Relaxed structures: Al0.9375Ga0.0625As/Al0.5Ga0.5As0.75P0.25 on GaAs(001)

Each layer is strained to the substrate's lattice, and an alloy is one quasirandom cell.

A superlattice of the two layers (Al35As43Ga13P5), relaxed in r2SCAN:
96
Lattice="7.9917 0 0 0 7.9917 0 0 0 33.7214" pbc="T T T"
Al 0 0.001 0.744
Al 3.996 0.006 0.736
Al 4.006 3.99 0.719
Al 7.981 3.994 0.727
As 2 3.993 2.132
As 2 0.002 2.154
As 5.992 0.001 2.155
As 5.992 3.995 2.151
Al 1.999 2.002 3.565
Al 5.993 1.998 3.569
Al 2 5.989 3.56
Al 5.992 5.993 3.566
As 0 1.999 4.983
As 3.996 1.999 4.985
As 0.002 5.992 4.978
As 3.994 5.992 4.981
Al 0.001 3.998 6.399
Al 3.995 3.998 6.4
Al 0.001 7.989 6.397
Al 3.995 7.99 6.398
As 1.998 0 7.814
As 5.994 0.003 7.813
As 1.998 3.996 7.815
As 5.994 3.993 7.813
Al 1.998 1.998 9.23
Al 5.994 1.999 9.235
Al 1.998 5.994 9.227
Ga 5.994 5.993 9.234
As 0.001 1.999 10.649
As 3.994 2 10.647
As 0.005 5.992 10.651
As 3.991 5.992 10.651
Al 3.998 0.002 12.061
Al 7.99 0.001 12.062
Al 0.002 3.995 12.068
Al 3.994 3.995 12.068
As 1.999 -0.001 13.476
As 5.993 0.001 13.478
As 1.998 3.997 13.495
As 5.994 3.995 13.48
Al 1.997 1.988 14.905
Al 5.995 1.999 14.896
Al 2 6.004 14.904
Al 5.992 5.993 14.893
As 4 1.984 16.314
As 7.987 1.987 16.317
As 4.002 6.008 16.315
As 7.986 6.007 16.314
Al 0.004 3.999 17.707
Ga 3.994 3.996 17.713
Al 4.037 0 17.756
Al 7.952 7.99 17.754
As 1.999 0.004 19.13
P 5.993 0.002 19.112
As 1.997 3.991 19.132
As 5.996 3.994 19.109
Ga 5.989 1.956 20.485
Ga 2 5.994 20.542
Ga 5.992 6.035 20.476
Al 2.002 1.996 20.55
As 4.019 1.992 21.94
As 7.969 1.989 21.922
As 4.021 6 21.922
As 7.967 6.004 21.918
Ga 4.053 4.007 23.343
Ga 7.936 3.999 23.321
Al 7.943 7.991 23.338
Ga 4.048 7.981 23.351
As 1.989 4.005 24.704
P 6.004 4.005 24.706
As 1.991 7.983 24.702
P 6.002 7.983 24.708
Al 5.996 2 26.01
Ga 6.032 5.991 26.045
Al 1.996 1.992 26.092
Al 1.954 6 26.124
As 4.022 1.988 27.456
As 7.966 1.99 27.46
As 4.017 6.003 27.456
P 7.965 6.004 27.454
Al 7.978 4.043 28.802
Al 7.936 7.947 28.844
Ga 4.009 4 28.85
Al 4.053 7.988 28.885
As 1.983 4.002 30.223
As 6.007 4.004 30.246
As 1.988 7.983 30.215
P 6.004 7.983 30.242
Al 1.988 1.992 31.624
Ga 6.004 1.953 31.606
Ga 1.999 5.996 31.643
Ga 5.993 6.038 31.62
As 3.998 1.989 33.024
As 7.99 1.99 33.044
As 4.002 6.002 33.048
As 7.985 6.001 33.05
